Relaxed structures from a DFT study of C on O's site in HfZrO4 (P21)

They can include metastable forms and reference structures, such as a clean host or a free molecule. Learned potentials proposed many of the starting structures, and made any amorphous part.

A periodic cell (CHf32O127Zr32, charge +3, atomic moments summing to 0.7 μB), relaxed in r2SCAN:
192
Lattice="10.1016 -10.1551 -0.0009 -10.1016 -10.1551 0.0009 -10.097 0 -10.5312" pbc="T T T"
Hf -13.981 -15.24 -10.382
Hf -8.954 -15.173 -10.399
Hf -19.075 -10.174 -10.371
Hf -13.941 -10.163 -10.369
Hf -3.892 -10.137 -10.369
Hf -13.969 -5.081 -10.353
Hf -8.93 -5.078 -10.365
Hf -8.915 -10.161 -10.348
O -7.889 -17.002 -9.851
O -7.899 -11.973 -9.816
O -12.92 -11.945 -9.818
O -2.801 -11.898 -9.785
O -12.942 -6.886 -9.828
O -7.893 -6.859 -9.825
O -2.862 -6.892 -9.828
O -7.837 -1.713 -9.774
O -5.252 -13.961 -9.325
O -10.295 -13.922 -9.32
O -15.356 -8.914 -9.315
O -10.291 -8.877 -9.343
O -5.255 -8.871 -9.322
O -10.279 -3.796 -9.325
O -5.23 -3.813 -9.337
O -10.346 -16.421 -9.184
O -0.13 -8.841 -9.207
O -5.226 -16.511 -9.128
O -15.259 -11.467 -9.123
O -10.263 -11.408 -9.101
O -5.23 -11.415 -9.139
O -0.136 -11.432 -9.118
O -10.277 -6.338 -9.133
O -5.237 -6.337 -9.133
O -7.978 -14.587 -8.595
O -12.99 -14.546 -8.615
O -2.89 -14.521 -8.613
O -13.006 -9.462 -8.59
O -7.936 -9.45 -8.6
O -2.928 -9.439 -8.603
O -7.922 -4.334 -8.618
O -7.971 -19.635 -8.26
Zr -8.901 -17.51 -8.158
Zr -13.897 -12.737 -8.059
Zr -3.913 -12.7 -8.075
Zr -13.938 -7.6 -8.063
Zr -8.911 -7.61 -8.061
Zr -3.886 -7.58 -8.064
Zr -8.913 -12.689 -8.044
Zr -8.882 -2.543 -8.041
Zr -1.323 -10.297 -7.817
Zr -16.106 -10.248 -7.764
Zr -11.308 -15.207 -7.712
Zr -6.224 -15.204 -7.732
Zr -11.267 -10.145 -7.723
Zr -6.226 -10.137 -7.72
Zr -11.272 -5.066 -7.739
Zr -6.23 -5.074 -7.734
O -7.174 -17.025 -7.175
O -12.224 -12.004 -7.181
O -7.186 -11.994 -7.191
O -2.19 -12.031 -7.185
O -12.246 -6.908 -7.185
O -7.2 -6.908 -7.182
O -2.163 -6.896 -7.168
O -7.2 -1.775 -7.135
C 1.641 -9.233 -6.971
O -9.912 -14.002 -6.652
O -4.861 -13.951 -6.658
O -9.911 -8.885 -6.658
O -9.91 -3.793 -6.664
O -4.869 -3.797 -6.658
O -14.999 -8.878 -6.638
O -4.822 -8.879 -6.647
O -4.817 -16.474 -6.469
O -14.912 -11.417 -6.467
O -4.836 -11.409 -6.459
O 0.194 -6.447 -6.472
O -9.898 -6.338 -6.465
O -4.854 -6.331 -6.46
O -9.888 -11.431 -6.441
O 0.115 -11.397 -6.429
O 2.712 -9.348 -6.079
O -7.243 -14.482 -5.963
O -2.187 -14.496 -5.966
O -12.302 -9.406 -5.957
O -2.029 -9.391 -6.034
O -7.251 -4.322 -5.964
O -2.213 -4.329 -5.962
O -7.232 -9.416 -5.949
Hf -6.157 -17.667 -5.415
Hf -11.26 -12.692 -5.411
Hf -6.215 -12.676 -5.431
Hf -1.185 -12.735 -5.408
Hf -11.262 -7.61 -5.427
Hf -6.218 -7.614 -5.422
Hf -1.265 -7.554 -5.37
Hf -6.199 -2.559 -5.428
Hf -8.911 -15.239 -5.092
Hf -3.859 -15.204 -5.087
Hf -8.918 -10.15 -5.079
Hf -13.949 -10.141 -5.058
Hf -3.849 -10.134 -5.096
Hf -8.921 -5.087 -5.089
Hf -3.902 -5.048 -5.086
Hf 1.139 -10.328 -4.951
O -2.842 -17.019 -4.55
O -2.821 -11.91 -4.557
O -7.896 -6.884 -4.553
O 2.231 -6.859 -4.569
O -2.836 -1.785 -4.552
O 2.218 -12.011 -4.52
O -7.88 -11.939 -4.548
O -2.874 -6.836 -4.546
O -0.14 -8.889 -4.189
O -0.183 -13.971 -4.054
O -5.24 -13.935 -4.058
O -5.222 -8.875 -4.055
O 4.831 -8.866 -4.084
O -0.186 -3.812 -4.065
O -10.294 -8.884 -4.045
O -5.252 -3.8 -4.046
O -5.225 -16.474 -3.876
O -0.181 -16.506 -3.861
O -5.197 -11.381 -3.857
O 4.873 -11.416 -3.868
O -0.186 -6.351 -3.867
O -5.231 -6.335 -3.854
O -0.165 -11.46 -3.791
O -10.271 -11.424 -3.837
O -7.945 -14.523 -3.355
O 2.191 -9.462 -3.364
O -2.832 -9.38 -3.401
O -2.902 -19.596 -3.316
O 2.155 -14.562 -3.321
O -2.879 -14.495 -3.349
O -7.941 -9.449 -3.303
O -2.89 -4.356 -3.343
Zr -3.865 -17.748 -2.792
Zr -8.909 -12.693 -2.799
Zr -3.87 -12.675 -2.786
Zr -8.914 -7.601 -2.785
Zr -3.885 -7.597 -2.772
Zr 1.203 -7.615 -2.821
Zr -3.859 -2.529 -2.784
Zr 1.213 -12.741 -2.73
Zr -6.241 -15.213 -2.465
Zr -1.193 -15.238 -2.47
Zr -6.239 -10.154 -2.451
Zr -1.195 -10.152 -2.451
Zr -11.283 -10.143 -2.454
Zr 3.889 -10.142 -2.453
Zr -6.227 -5.076 -2.451
Zr -1.181 -5.063 -2.465
O -2.16 -17.067 -1.901
O -7.21 -11.976 -1.905
O 2.906 -11.973 -1.91
O -2.174 -11.95 -1.904
O -7.189 -6.927 -1.904
O -2.16 -6.898 -1.924
O 2.893 -6.905 -1.931
O -2.151 -1.827 -1.908
O -4.873 -13.958 -1.408
O 0.162 -13.971 -1.391
O -9.921 -8.885 -1.363
O -4.878 -8.888 -1.391
O 0.177 -8.886 -1.446
O 5.244 -8.877 -1.397
O -4.866 -3.807 -1.388
O 0.178 -3.799 -1.403
O -4.863 -16.494 -1.211
O 0.203 -16.5 -1.203
O -9.898 -11.414 -1.17
O -4.86 -11.423 -1.181
O 0.2 -11.43 -1.172
O 5.261 -11.418 -1.198
O -4.844 -6.345 -1.195
O 0.207 -6.341 -1.211
O -2.209 -14.483 -0.703
O 2.832 -14.46 -0.709
O -2.202 -9.402 -0.71
O 2.85 -9.41 -0.703
O 7.923 -9.419 -0.661
O -2.201 -4.33 -0.695
O 2.838 -4.316 -0.71
O -7.271 -9.411 -0.578
Hf -1.18 -17.766 -0.157
Hf -6.225 -12.706 -0.167
Hf -1.17 -12.682 -0.156
Hf 3.88 -12.682 -0.168
Hf -6.199 -7.613 -0.168
Hf -1.156 -7.604 -0.18
Hf 3.867 -7.611 -0.167
Hf -1.183 -2.556 -0.167

A periodic cell (CHf32O127Zr32, charge +6), relaxed in r2SCAN:
192
Lattice="10.1016 -10.1551 -0.0009 -10.1016 -10.1551 0.0009 -10.097 0 -10.5312" pbc="T T T"
Hf -13.998 -15.216 -10.377
Hf -13.953 -10.167 -10.396
Hf -19.006 -10.15 -10.391
Hf -3.92 -10.089 -10.382
Hf -13.965 -5.078 -10.359
Hf -8.943 -15.205 -10.347
Hf -8.911 -10.202 -10.343
Hf -8.946 -5.067 -10.338
O -7.821 -16.975 -9.853
O -12.927 -11.914 -9.79
O -7.893 -11.932 -9.772
O -12.931 -6.869 -9.822
O -7.868 -6.798 -9.801
O -2.763 -6.756 -9.72
O -7.761 -1.706 -9.678
O -2.65 -11.704 -9.618
O -15.293 -8.899 -9.402
O -10.277 -8.892 -9.415
O -10.309 -13.97 -9.291
O -5.226 -13.949 -9.336
O -5.291 -8.847 -9.345
O -10.282 -3.781 -9.288
O -5.242 -3.798 -9.332
O -0.079 -11.464 -9.172
O -0.155 -8.908 -9.236
O -5.207 -16.502 -9.126
O -15.289 -11.445 -9.141
O -10.266 -11.437 -9.077
O -5.202 -11.404 -9.138
O -10.278 -6.331 -9.107
O -5.213 -6.326 -9.133
O -10.192 -16.498 -9.003
O -7.839 -19.54 -8.694
O -2.946 -9.292 -8.679
O -13.004 -14.457 -8.629
O -7.915 -14.489 -8.621
O -2.886 -14.498 -8.612
O -12.974 -9.432 -8.634
O -7.941 -9.425 -8.624
O -7.916 -4.262 -8.611
Zr -8.709 -17.77 -8.237
Zr -3.942 -12.725 -8.058
Zr -13.912 -7.601 -8.095
Zr -8.925 -7.603 -8.062
Zr -3.892 -7.55 -8.054
Zr -13.932 -12.673 -8.045
Zr -8.91 -12.718 -8.021
Zr -1.465 -10.442 -8.02
Zr -8.899 -2.508 -8.042
Zr -16.256 -10.209 -7.917
Zr -11.402 -15.228 -7.792
Zr -6.22 -15.181 -7.753
Zr -11.283 -10.153 -7.738
Zr -6.252 -10.128 -7.733
Zr -6.255 -5.085 -7.742
Zr -11.271 -5.038 -7.714
O -7.146 -16.925 -7.174
O -7.196 -11.983 -7.172
O -12.259 -11.946 -7.154
O -12.244 -6.865 -7.187
O -7.211 -6.898 -7.178
O -2.253 -12.085 -7.099
O -2.123 -6.855 -7.042
O -7.448 -1.349 -6.802
O -9.926 -14.196 -6.652
O -15.216 -8.87 -6.72
O -9.943 -8.895 -6.679
O -4.855 -8.869 -6.684
O -4.909 -3.78 -6.679
O -4.881 -13.949 -6.638
O -9.909 -3.707 -6.622
O -4.74 -16.478 -6.492
O -14.969 -11.405 -6.514
O -4.837 -11.411 -6.461
O 0.042 -11.233 -6.514
O -9.899 -11.5 -6.424
O -9.902 -6.303 -6.448
O -4.864 -6.316 -6.447
O 0.434 -7.067 -6.269
O -2.139 -9.444 -6.177
O 2 -8.781 -6.158
O -7.246 -9.414 -5.96
O -12.386 -9.333 -6.006
O -7.28 -4.255 -6.002
O -2.267 -4.265 -6.006
O -7.273 -14.482 -5.931
O -2.18 -14.453 -5.923
Hf -6.043 -17.647 -5.497
C 1.223 -7.891 -5.451
Hf -11.321 -12.695 -5.407
Hf -6.246 -12.676 -5.422
Hf -1.181 -12.664 -5.394
Hf -11.277 -7.584 -5.432
Hf -6.241 -7.611 -5.419
Hf -6.144 -2.571 -5.422
Hf -1.525 -7.749 -5.291
Hf -3.874 -10.154 -5.156
Hf -3.839 -15.19 -5.077
Hf 1.406 -10.587 -5.129
Hf -13.963 -10.162 -5.082
Hf -8.939 -10.154 -5.085
Hf -8.939 -5.039 -5.064
Hf -3.922 -5 -5.085
Hf -8.961 -15.159 -5.035
O 0.331 -8.652 -4.684
O 2.069 -7.068 -4.682
O -7.909 -6.85 -4.566
O -2.852 -16.989 -4.531
O -7.894 -11.938 -4.52
O -2.912 -6.675 -4.483
O -2.854 -1.753 -4.539
O 2.262 -12.216 -4.417
O -2.72 -11.751 -4.405
O -5.246 -19.011 -4.147
O -10.309 -8.869 -4.067
O -5.115 -8.874 -4.083
O -0.197 -3.787 -4.063
O -5.248 -13.93 -4.041
O -0.217 -13.896 -4.005
O -5.263 -3.782 -4.033
O -5.298 -16.472 -3.917
O -5.191 -11.39 -3.886
O 4.853 -11.408 -3.865
O -0.057 -11.309 -3.858
O -0.194 -16.473 -3.842
O -10.29 -11.41 -3.827
O -0.162 -6.366 -3.799
O -5.276 -6.325 -3.846
O -2.462 -9.058 -3.671
O 2.245 -9.534 -3.482
O -7.959 -14.568 -3.374
O -7.926 -9.404 -3.368
O -2.869 -4.272 -3.351
O -2.911 -19.584 -3.334
O 2.105 -14.596 -3.278
O -2.901 -14.484 -3.328
Zr -3.858 -17.752 -2.803
Zr -8.933 -12.669 -2.778
Zr -3.924 -12.696 -2.782
Zr -8.925 -7.585 -2.799
Zr -3.894 -7.536 -2.782
Zr 1.19 -12.75 -2.66
Zr 1.196 -7.661 -2.659
Zr -3.868 -2.51 -2.749
Zr -1.316 -10.317 -2.452
Zr -11.291 -10.119 -2.455
Zr -6.254 -10.149 -2.489
Zr 3.872 -10.142 -2.461
Zr -1.211 -5.067 -2.463
Zr -6.231 -15.188 -2.449
Zr -1.206 -15.236 -2.434
Zr -6.265 -5.074 -2.442
O 2.881 -6.869 -1.981
O -2.191 -17.054 -1.868
O -7.217 -11.981 -1.9
O -7.213 -6.91 -1.904
O -2.204 -6.813 -1.877
O -2.219 -12.004 -1.841
O 2.86 -11.909 -1.845
O -2.185 -1.769 -1.847
O 0.054 -8.941 -1.61
O -4.85 -8.895 -1.474
O -4.876 -13.956 -1.389
O -9.911 -8.889 -1.37
O 5.201 -8.865 -1.41
O -4.893 -3.798 -1.389
O 0.168 -3.825 -1.393
O 0.152 -13.991 -1.343
O -4.878 -16.484 -1.215
O 0.139 -11.451 -1.155
O -9.875 -11.437 -1.191
O -4.862 -11.428 -1.204
O 5.252 -11.416 -1.173
O 0.214 -6.393 -1.16
O -4.85 -6.34 -1.202
O 0.171 -16.512 -1.135
O -2.267 -9.387 -0.799
O 2.724 -9.286 -0.786
O -2.224 -14.474 -0.682
O 2.803 -14.428 -0.705
O -7.234 -9.412 -0.727
O 7.886 -9.357 -0.691
O -2.229 -4.26 -0.685
O 2.82 -4.308 -0.719
Hf -6.226 -12.71 -0.175
Hf 3.868 -12.685 -0.155
Hf -6.173 -7.629 -0.216
Hf -1.195 -7.623 -0.195
Hf 3.854 -7.586 -0.169
Hf -1.157 -2.538 -0.181
Hf -1.181 -17.783 -0.12
Hf -1.187 -12.721 -0.096

A periodic cell (CHf32O127Zr32, charge +5, atomic moments summing to 0.7 μB), relaxed in r2SCAN:
192
Lattice="10.1016 -10.1551 -0.0009 -10.1016 -10.1551 0.0009 -10.097 0 -10.5312" pbc="T T T"
Hf -13.99 -15.237 -10.404
Hf -8.959 -15.168 -10.4
Hf -19.079 -10.185 -10.397
Hf -13.95 -10.156 -10.38
Hf -8.931 -10.157 -10.355
Hf -3.914 -10.098 -10.366
Hf -13.976 -5.077 -10.354
Hf -8.933 -5.108 -10.414
O -7.897 -16.992 -9.861
O -7.89 -11.955 -9.809
O -12.922 -11.932 -9.824
O -12.951 -6.867 -9.824
O -7.919 -6.881 -9.848
O -2.866 -6.854 -9.837
O -7.811 -1.73 -9.803
O -2.642 -11.717 -9.59
O -10.303 -13.918 -9.332
O -5.23 -13.944 -9.299
O -15.367 -8.916 -9.326
O -10.309 -8.876 -9.349
O -5.291 -8.869 -9.331
O -10.254 -3.825 -9.347
O -5.238 -3.814 -9.347
O -10.346 -16.42 -9.19
O -0.141 -8.85 -9.233
O -10.29 -6.34 -9.154
O -5.255 -6.332 -9.153
O -5.231 -16.504 -9.126
O -15.25 -11.471 -9.135
O -0.072 -11.474 -9.088
O -10.273 -11.402 -9.113
O -5.176 -11.42 -9.128
O -2.956 -9.326 -8.652
O -7.981 -14.58 -8.603
O -12.983 -14.526 -8.649
O -2.851 -14.453 -8.643
O -13.023 -9.46 -8.598
O -7.958 -9.448 -8.603
O -7.925 -4.39 -8.647
O -7.967 -19.651 -8.366
Zr -8.916 -17.511 -8.201
Zr -13.882 -12.735 -8.071
Zr -8.925 -12.682 -8.053
Zr -13.94 -7.607 -8.066
Zr -8.919 -7.603 -8.073
Zr -3.908 -7.546 -8.07
Zr -8.791 -2.64 -8.121
Zr -3.886 -12.702 -8.03
Zr -1.456 -10.373 -7.96
Zr -16.088 -10.263 -7.786
Zr -11.248 -5.038 -7.778
Zr -11.324 -15.207 -7.716
Zr -6.243 -15.207 -7.738
Zr -11.274 -10.126 -7.729
Zr -6.246 -10.142 -7.734
Zr -6.203 -5.083 -7.736
O -7.207 -17.048 -7.186
O -12.232 -11.979 -7.179
O -7.18 -12.009 -7.195
O -12.239 -6.907 -7.216
O -7.212 -6.897 -7.194
O -2.205 -6.848 -7.158
C 1.594 -9.443 -7.118
O -7.219 -1.754 -7.139
O -2.077 -12.053 -7.011
O 0.552 -10.231 -6.787
O -9.911 -14.019 -6.66
O -4.856 -8.865 -6.673
O -9.928 -8.844 -6.657
O -4.872 -3.79 -6.665
O -4.852 -13.961 -6.644
O 0.122 -13.692 -6.599
O -15.058 -8.885 -6.637
O -4.849 -16.493 -6.476
O -14.916 -11.42 -6.473
O -9.897 -11.42 -6.454
O -4.822 -11.41 -6.466
O 0.184 -6.517 -6.488
O -4.879 -6.316 -6.464
O -9.9 -6.242 -6.495
O -2.077 -9.388 -6.099
O 2.544 -9.388 -6.136
O -2.248 -14.645 -6.036
O -7.236 -14.506 -5.956
O -12.332 -9.367 -5.971
O -7.248 -9.419 -5.962
O -7.276 -4.285 -6.006
O -2.228 -4.3 -5.98
Hf -6.196 -17.68 -5.423
Hf -11.267 -12.683 -5.417
Hf -6.233 -12.673 -5.43
Hf -11.271 -7.575 -5.442
Hf -6.236 -7.618 -5.435
Hf -1.312 -7.586 -5.388
Hf -6.187 -2.559 -5.435
Hf -1.46 -13.031 -5.178
Hf -8.932 -15.252 -5.104
Hf -3.945 -15.251 -5.088
Hf -13.952 -10.139 -5.062
Hf -8.937 -10.142 -5.086
Hf -3.869 -10.089 -5.121
Hf -8.889 -5.083 -5.082
Hf -3.904 -5.042 -5.096
Hf 1.174 -10.323 -4.724
O -7.904 -11.946 -4.564
O -7.91 -6.877 -4.566
O 2.199 -6.885 -4.572
O -2.892 -6.824 -4.555
O -2.858 -16.992 -4.532
O 2.215 -12.027 -4.507
O -2.885 -11.815 -4.511
O -2.827 -1.767 -4.534
O -10.319 -8.88 -4.06
O -5.242 -8.862 -4.062
O -0.169 -8.886 -4.147
O 4.806 -8.876 -4.089
O -5.257 -3.797 -4.056
O -0.2 -3.809 -4.077
O -0.12 -14.026 -4
O -5.235 -13.942 -4.04
O -5.253 -16.483 -3.887
O -0.195 -16.518 -3.877
O -5.255 -11.371 -3.87
O 4.872 -11.421 -3.863
O -5.242 -6.327 -3.86
O -0.214 -6.341 -3.882
O -0.199 -11.505 -3.844
O -10.282 -11.422 -3.836
O -2.7 -14.26 -3.569
O -7.969 -14.537 -3.37
O -2.837 -9.335 -3.426
O -2.9 -4.341 -3.354
O -2.921 -19.588 -3.321
O 2.185 -14.57 -3.319
O -7.961 -9.441 -3.321
O 2.218 -9.422 -3.337
Zr -3.878 -17.76 -2.797
Zr -8.917 -12.697 -2.816
Zr -3.917 -12.621 -2.791
Zr -8.928 -7.606 -2.795
Zr -3.898 -7.584 -2.779
Zr 1.154 -7.571 -2.805
Zr -3.86 -2.531 -2.783
Zr 1.23 -12.785 -2.7
Zr -1.185 -15.251 -2.459
Zr -6.269 -15.213 -2.466
Zr -11.299 -10.141 -2.462
Zr -6.266 -10.137 -2.463
Zr -1.24 -10.147 -2.454
Zr -1.202 -5.052 -2.48
Zr 3.923 -10.158 -2.423
Zr -6.212 -5.08 -2.446
O -2.192 -17.028 -1.909
O -7.22 -11.976 -1.921
O 2.912 -11.972 -1.907
O -2.201 -11.913 -1.898
O -7.199 -6.925 -1.91
O -2.183 -6.871 -1.92
O 2.86 -6.89 -1.93
O -2.19 -1.799 -1.847
O -4.868 -13.963 -1.436
O 0.154 -13.983 -1.382
O -9.937 -8.891 -1.377
O -4.89 -8.88 -1.402
O 0.163 -8.89 -1.45
O 5.239 -8.877 -1.391
O -4.87 -3.802 -1.378
O 0.164 -3.8 -1.412
O -4.882 -16.496 -1.23
O 0.187 -16.502 -1.214
O -9.917 -11.425 -1.172
O -4.871 -11.41 -1.195
O 0.199 -11.438 -1.195
O 5.267 -11.419 -1.174
O -4.852 -6.338 -1.194
O 0.182 -6.344 -1.233
O -2.244 -14.456 -0.771
O 2.821 -14.44 -0.71
O -2.222 -9.38 -0.727
O 2.844 -9.417 -0.712
O 7.898 -9.385 -0.683
O -2.223 -4.288 -0.698
O 2.834 -4.315 -0.724
O -7.284 -9.405 -0.593
Hf -1.2 -17.766 -0.164
Hf -6.212 -12.71 -0.195
Hf -1.181 -12.673 -0.166
Hf 3.879 -12.685 -0.151
Hf -6.202 -7.612 -0.181
Hf -1.178 -7.603 -0.183
Hf 3.845 -7.61 -0.179
Hf -1.169 -2.556 -0.16

A periodic cell (CHf16O63Zr16, charge +2), relaxed in r2SCAN:
96
Lattice="-0.0046 0 10.5321 10.0993 0 5.2652 -0.0023 10.1551 5.266" pbc="T T T"
O 2.121 0.661 1.927
Zr 1.164 2.448 2.442
Zr 3.854 0.015 2.807
O 2.87 3.223 3.333
O 0.196 6.274 3.84
O 5.227 1.272 3.865
O 0.22 3.655 4.079
O 2.819 0.769 4.553
O 2.866 5.803 4.551
Hf 3.866 2.567 5.093
Hf 6.173 0.051 5.389
Hf 1.187 5.038 5.404
Hf 1.275 0.029 5.63
O 2.287 8.359 5.922
O 2.2 3.267 5.991
O 7.282 3.325 5.986
O 9.899 1.235 6.362
O 4.801 1.3 6.481
O 4.887 6.376 6.453
O 4.872 3.842 6.654
O 7.107 0.809 7.12
O 2.177 5.774 7.153
O 7.22 5.79 7.193
O 2.215 0.737 7.291
Zr 1.287 7.59 7.635
Zr 6.23 2.613 7.729
Zr 6.252 7.613 7.743
Zr 1.195 2.6 7.779
Zr 8.901 5.034 8.042
Zr 3.95 0.019 8.089
Zr 3.889 5.085 8.068
O 2.923 3.255 8.643
O 2.913 8.319 8.599
O 7.945 8.347 8.613
O 7.934 3.239 8.667
O 0.22 1.292 9.137
O 5.244 6.351 9.125
O 0.213 6.538 9.131
C 9.907 0.604 9.231
O 5.382 1.264 9.203
O 5.249 3.824 9.329
O 0.209 3.893 9.325
O 5.251 8.887 9.317
O 0.161 9.293 9.289
O 8.464 0.654 9.677
O 2.857 5.812 9.821
O 7.9 5.83 9.816
O 2.945 0.734 9.858
Hf 8.96 7.588 10.31
Hf 3.899 2.55 10.386
Hf 3.885 7.606 10.355
Hf 8.935 2.594 10.477
Hf 1.196 5.093 10.728
Hf 6.232 5.079 10.688
O 7.247 3.284 11.235
O 2.2 8.325 11.225
O 2.195 3.246 11.265
O 7.405 8.534 11.301
O 9.936 6.329 11.701
O 4.874 6.351 11.716
O 4.845 1.269 11.784
O 9.948 1.325 11.828
O 10.031 8.806 11.812
O 4.89 3.803 11.936
O 9.916 3.845 11.947
O 4.906 8.895 11.903
O 7.289 0.771 12.321
O 2.175 5.778 12.449
O 7.234 5.81 12.42
Zr 8.721 9.955 12.896
Zr 6.254 2.563 13.021
Zr 1.203 7.595 13.003
Zr 6.22 7.591 12.984
Zr 8.941 0.029 13.34
Zr 3.863 5.05 13.32
Zr 8.941 5.178 13.339
O 2.933 8.325 13.836
O 7.953 3.312 13.866
O 7.967 8.234 13.856
O 5.25 6.325 14.366
O 0.226 8.875 14.55
O 5.247 3.806 14.597
O 5.295 8.872 14.577
O 7.866 0.801 15.033
O 7.933 5.846 15.116
Hf 8.932 2.581 15.603
Hf 3.908 7.588 15.579
Hf 8.932 7.657 15.652
Hf 1.223 10.152 15.905
Hf 6.24 5.09 15.951
Hf 6.163 10.123 16.036
O 7.266 8.385 16.499
O 9.904 6.343 16.987
O 9.931 3.775 17.207
O 4.909 8.925 17.178
O 9.932 8.887 17.2

A periodic cell (CHf16O63Zr16, charge +2), relaxed in r2SCAN:
96
Lattice="-0.0046 0 10.5321 10.0993 0 5.2652 -0.0023 10.1551 5.266" pbc="T T T"
O 2.048 0.669 2.01
Zr 1.139 2.52 2.411
Zr 3.849 0.001 2.797
O 2.834 3.218 3.349
C 0.279 0.59 3.8
O 5.219 1.272 3.858
O 0.154 6.249 3.852
O 0.149 3.603 4.07
O 7.846 0.775 4.526
O 2.923 0.674 4.633
O 2.822 5.799 4.571
Hf 3.838 2.538 5.1
Hf 6.15 0.048 5.403
Hf 1.134 4.99 5.388
Hf 1.334 0.008 5.686
O 2.234 8.361 5.942
O 2.152 3.221 5.977
O 7.214 3.301 5.979
O 9.845 1.245 6.377
O 4.787 1.297 6.49
O 4.825 6.362 6.486
O 4.817 3.834 6.662
O 7.074 0.788 7.143
O 2.115 5.722 7.157
O 7.196 5.819 7.175
O 2.188 0.75 7.335
Zr 1.26 7.538 7.62
Zr 6.167 2.591 7.73
Zr 1.137 2.6 7.77
Zr 6.193 7.63 7.75
Zr 3.913 0.003 8.114
Zr 8.848 5.032 8.061
Zr 3.844 5.078 8.09
O 2.858 3.261 8.648
O 7.87 3.258 8.642
O 2.855 8.314 8.614
O 7.909 8.338 8.628
O 0.155 1.285 9.111
O 5.203 6.351 9.143
O 0.146 6.56 9.144
O 5.245 1.285 9.174
O 0.239 9.426 9.226
O 5.201 3.826 9.335
O 0.165 3.896 9.319
O 5.221 8.885 9.324
O 7.972 0.715 9.744
O 2.809 5.826 9.825
O 7.846 5.837 9.827
O 2.864 0.725 9.905
Hf 8.909 7.591 10.344
Hf 3.855 2.54 10.383
Hf 8.799 2.507 10.422
Hf 3.858 7.612 10.364
Hf 6.223 0.029 10.711
Hf 1.156 5.088 10.724
Hf 6.178 5.088 10.7
O 7.193 3.293 11.235
O 2.148 3.259 11.257
O 2.186 8.297 11.269
O 7.355 8.513 11.335
O 9.922 1.277 11.732
O 9.901 6.31 11.693
O 4.836 6.363 11.742
O 4.828 1.278 11.764
O 4.833 3.814 11.942
O 9.857 3.816 11.941
O 9.966 8.817 11.891
O 4.871 8.896 11.922
O 7.243 0.772 12.387
O 7.194 5.813 12.438
O 2.133 5.753 12.463
Zr 6.2 2.564 13.026
Zr 1.167 7.571 13.033
Zr 6.198 7.606 13
Zr 8.684 10.008 13.035
Zr 8.894 0.004 13.325
Zr 3.83 5.064 13.346
Zr 8.905 5.149 13.316
O 7.91 3.299 13.86
O 7.967 8.236 13.912
O 2.899 8.312 13.868
O 5.219 6.337 14.402
O 5.201 3.807 14.603
O 0.184 8.857 14.584
O 5.274 8.888 14.59
O 7.88 5.79 15.132
Hf 8.873 2.571 15.599
Hf 3.885 7.611 15.612
Hf 8.805 7.524 15.715
Hf 1.147 10.144 15.937
Hf 6.165 5.072 15.976
O 7.209 8.386 16.525
O 9.877 6.312 17.017
O 9.865 3.787 17.189
O 4.858 8.91 17.194
O 9.912 8.855 17.186

A periodic cell (CHf16O63Zr16, charge +4), relaxed in r2SCAN:
96
Lattice="-0.0046 0 10.5321 10.0993 0 5.2652 -0.0023 10.1551 5.266" pbc="T T T"
O 2.176 0.642 2.251
Zr 1.115 2.852 2.323
C 1.762 0.985 3.447
O 2.865 3.23 3.357
O 5.145 1.27 3.894
O 0.135 6.281 3.906
O 0.147 3.7 4.04
O 2.616 0.664 4.401
O 2.792 5.856 4.542
O 7.867 0.765 4.573
Hf 3.9 2.653 5.143
Hf 1.142 5.055 5.446
Hf 6.181 0.051 5.466
O 2.177 3.279 5.966
O 7.189 3.265 5.95
O 2.291 8.486 6.028
O 4.755 1.288 6.456
O 9.978 1.326 6.549
O 4.856 6.348 6.461
O 4.825 3.838 6.633
O 2.172 0.699 7.211
O 7.123 0.786 7.185
O 2.148 5.818 7.153
O 7.192 5.772 7.161
Zr 1.16 2.558 7.729
Zr 6.192 2.605 7.73
Zr 6.3 7.55 7.738
Zr 1.236 7.629 7.724
Zr 4.144 10.004 7.989
Zr 3.879 0.008 8.112
Zr 3.841 5.098 8.058
Zr 8.849 5.097 8.083
O 2.877 3.245 8.595
O 7.885 3.293 8.641
O 2.934 8.347 8.626
O 7.934 8.336 8.659
O 0.138 1.261 9.116
O 5.246 1.284 9.146
O 0.177 6.431 9.125
O 5.205 6.357 9.138
O 0.174 3.839 9.293
O 5.214 3.833 9.312
O 5.303 8.883 9.327
O 0.147 9.087 9.344
O 8.044 0.768 9.734
O 2.819 5.847 9.813
O 7.823 5.87 9.822
O 2.819 0.755 9.908
Hf 3.873 2.547 10.343
Hf 8.799 2.596 10.428
Hf 3.872 7.597 10.354
Hf 8.898 7.603 10.402
Hf 1.114 5.149 10.629
Hf 6.301 0.017 10.655
Hf 6.161 5.095 10.699
Hf 1.097 9.954 10.984
O 2.157 3.291 11.185
O 7.182 3.309 11.253
O 2.179 8.251 11.294
O 7.35 8.527 11.367
O 9.908 1.265 11.643
O 4.841 1.234 11.727
O 4.803 6.349 11.747
O 9.897 6.354 11.747
O 4.818 3.796 11.925
O 9.871 3.813 11.922
O 4.846 8.899 11.915
O 9.978 8.88 11.934
O 7.205 0.766 12.42
O 7.179 5.826 12.425
O 2.054 5.634 12.487
Zr 6.182 2.57 13.019
Zr 6.154 7.598 13.001
Zr 1.194 7.504 13.107
Zr 8.702 9.957 13.166
Zr 3.83 5.068 13.331
Zr 8.887 5.126 13.32
Zr 8.839 0.001 13.367
O 7.895 3.283 13.875
O 2.889 8.327 13.89
O 7.891 8.272 13.905
O 5.201 6.343 14.394
O 5.215 3.831 14.582
O 5.252 8.896 14.602
O 0.188 8.857 14.651
O 7.902 5.839 15.1
Hf 8.878 2.571 15.604
Hf 3.873 7.604 15.629
Hf 8.927 7.62 15.646
Hf 6.219 5.093 15.933
Hf 1.108 10.142 15.914
O 7.332 8.424 16.53
O 9.89 6.387 17.007
O 9.775 3.906 17.101
O 5.003 8.842 17.164
O 9.924 8.842 17.332
